Relaxed structures: Fm-3m BaTe(100) on Fm-3m Mg2Sn(110)

4 cells of BaTe(100) on 3 of Mg2Sn(110), with [001] along [001]; the film is strained by +1.8% and −4.0% in the plane and +0.5% along its normal. The learned potential PET-MAD placed the film on the substrate, for up to three pairs of terminations. DFT then relaxed up to 6 Å on each side of the interface, with the rest of the substrate held and the rest of the film rigid, and the same atoms of each slab alone.

The interface (24 Ba, 60 Mg, 30 Sn and 24 Te atoms), relaxed in r2SCAN+rVV10:
138
Lattice="0 6.7374 0 -14.2922 0 0 0 0 56" pbc="T T F"
Sn -11.908 3.37 6.871
Sn -7.144 3.37 6.871
Sn -2.38 3.37 6.871
Mg -14.29 1.825 7.156
Mg -9.525 1.825 7.156
Mg -4.761 1.825 7.156
Mg -14.289 4.908 7.157
Mg -9.525 4.908 7.157
Mg -4.761 4.908 7.157
Mg -11.91 1.732 9.339
Mg -7.146 1.732 9.339
Mg -2.381 1.732 9.339
Mg -11.908 5.004 9.337
Mg -7.143 5.004 9.337
Mg -2.379 5.004 9.337
Sn -9.53 0 9.366
Sn -4.766 0 9.366
Sn -0.001 0 9.366
Mg -9.528 1.684 11.762
Mg -4.764 1.684 11.762
Mg 0 1.684 11.762
Sn -11.91 3.369 11.762
Sn -7.146 3.369 11.762
Sn -2.382 3.369 11.762
Mg -9.528 5.053 11.762
Mg -4.764 5.053 11.762
Mg 0 5.053 11.762
Sn -9.528 0 14.145
Sn -4.764 0 14.145
Sn 0 0 14.145
Mg -11.91 1.684 14.145
Mg -7.146 1.684 14.145
Mg -2.382 1.684 14.145
Mg -11.91 5.053 14.145
Mg -7.146 5.053 14.145
Mg -2.382 5.053 14.145
Mg -9.528 1.684 16.527
Mg -4.764 1.684 16.527
Mg 0 1.684 16.527
Sn -11.91 3.369 16.527
Sn -7.146 3.369 16.527
Sn -2.382 3.369 16.527
Mg -9.528 5.053 16.527
Mg -4.764 5.053 16.527
Mg 0 5.053 16.527
Sn -9.528 0 18.909
Sn -4.764 0 18.909
Sn 0 0 18.909
Mg -11.91 1.684 18.909
Mg -7.146 1.684 18.909
Mg -2.382 1.684 18.909
Mg -11.91 5.053 18.909
Mg -7.146 5.053 18.909
Mg -2.382 5.053 18.909
Mg -9.528 1.684 21.291
Mg -4.764 1.684 21.291
Mg 0 1.684 21.291
Sn -11.91 3.369 21.291
Sn -7.146 3.369 21.291
Sn -2.382 3.369 21.291
Mg -9.528 5.053 21.291
Mg -4.764 5.053 21.291
Mg 0 5.053 21.291
Sn -9.528 0 23.673
Sn -4.764 0 23.673
Sn 0 0 23.673
Mg -11.91 1.684 23.673
Mg -7.146 1.684 23.673
Mg -2.382 1.684 23.673
Mg -11.91 5.053 23.673
Mg -7.146 5.053 23.673
Mg -2.382 5.053 23.673
Mg -4.76 1.768 26.01
Mg -9.534 4.972 26.013
Mg -9.424 1.58 26.085
Mg -0.077 1.671 26.062
Sn -11.903 3.325 26.099
Sn -2.39 3.414 26.098
Mg -14.217 5.066 26.062
Mg -4.867 5.16 26.084
Sn -7.146 3.37 26.231
Mg -11.851 1.164 27.833
Mg -2.444 5.569 27.841
Sn -4.746 0.317 28.409
Sn -9.546 6.425 28.413
Sn 0 -0.001 28.467
Mg -7.461 1.593 28.634
Mg -6.83 5.149 28.631
Mg -2.277 1.826 28.671
Mg -12.014 4.912 28.671
Ba -12.444 1.443 31.47
Ba -1.833 5.293 31.476
Te -8.694 1.824 31.574
Te -1.782 1.961 31.595
Te -12.499 4.775 31.596
Te -5.587 4.915 31.574
Ba -5.25 1.593 31.73
Ba -9.03 5.145 31.731
Te -12.477 1.615 35.016
Te -1.798 5.121 35.019
Ba -8.896 1.714 35.093
Ba -1.752 1.745 35.105
Ba -12.523 4.991 35.105
Ba -5.38 5.022 35.093
Te -5.309 1.649 35.167
Te -8.966 5.087 35.167
Ba -12.496 1.683 38.616
Te -8.923 1.683 38.616
Ba -5.35 1.683 38.616
Te -1.777 1.683 38.616
Te -12.496 5.052 38.616
Ba -8.923 5.052 38.616
Te -5.35 5.052 38.616
Ba -1.777 5.052 38.616
Te -12.496 1.683 42.146
Ba -8.923 1.683 42.146
Te -5.35 1.683 42.146
Ba -1.777 1.683 42.146
Ba -12.496 5.052 42.146
Te -8.923 5.052 42.146
Ba -5.35 5.052 42.146
Te -1.777 5.052 42.146
Ba -12.49 1.685 45.677
Te -8.921 1.688 45.651
Ba -5.344 1.685 45.677
Te -1.775 1.688 45.651
Te -12.494 5.057 45.651
Ba -8.917 5.054 45.677
Te -5.348 5.057 45.651
Ba -1.771 5.054 45.677
Ba -8.918 1.686 49.084
Ba -1.772 1.686 49.084
Ba -12.491 5.055 49.084
Ba -5.345 5.055 49.084
Te -12.489 1.688 49.172
Te -5.343 1.688 49.172
Te -8.916 5.057 49.172
Te -1.77 5.057 49.172

The strained slab of Fm-3m BaTe(100) alone (24 Ba and 24 Te atoms), relaxed in r2SCAN+rVV10:
48
Lattice="0 6.7374 0 -14.2922 0 0 0 0 30.72" pbc="T T F"
Te -8.909 1.682 6.57
Te -1.763 1.682 6.57
Te -12.482 5.051 6.57
Te -5.336 5.051 6.57
Ba -12.484 1.681 6.657
Ba -5.338 1.681 6.657
Ba -8.911 5.049 6.657
Ba -1.765 5.049 6.657
Te -12.484 1.681 10.09
Ba -8.913 1.679 10.064
Te -5.338 1.681 10.09
Ba -1.767 1.679 10.064
Ba -12.486 5.048 10.064
Te -8.911 5.05 10.09
Ba -5.34 5.048 10.064
Te -1.765 5.05 10.09
Ba -12.487 1.677 13.595
Te -8.914 1.677 13.595
Ba -5.341 1.677 13.595
Te -1.768 1.677 13.595
Te -12.487 5.046 13.595
Ba -8.914 5.046 13.595
Te -5.341 5.046 13.595
Ba -1.768 5.046 13.595
Te -12.487 1.677 17.124
Ba -8.914 1.677 17.124
Te -5.341 1.677 17.124
Ba -1.768 1.677 17.124
Ba -12.487 5.046 17.124
Te -8.914 5.046 17.124
Ba -5.341 5.046 17.124
Te -1.768 5.046 17.124
Te -8.912 1.683 20.629
Te -1.766 1.683 20.629
Te -12.485 5.051 20.629
Te -5.339 5.051 20.629
Ba -12.481 1.68 20.655
Ba -5.335 1.68 20.655
Ba -8.908 5.049 20.655
Ba -1.762 5.049 20.655
Ba -8.909 1.681 24.063
Ba -1.763 1.681 24.063
Ba -12.482 5.05 24.063
Ba -5.336 5.05 24.063
Te -12.479 1.683 24.15
Te -5.333 1.683 24.15
Te -8.906 5.052 24.15
Te -1.76 5.052 24.15
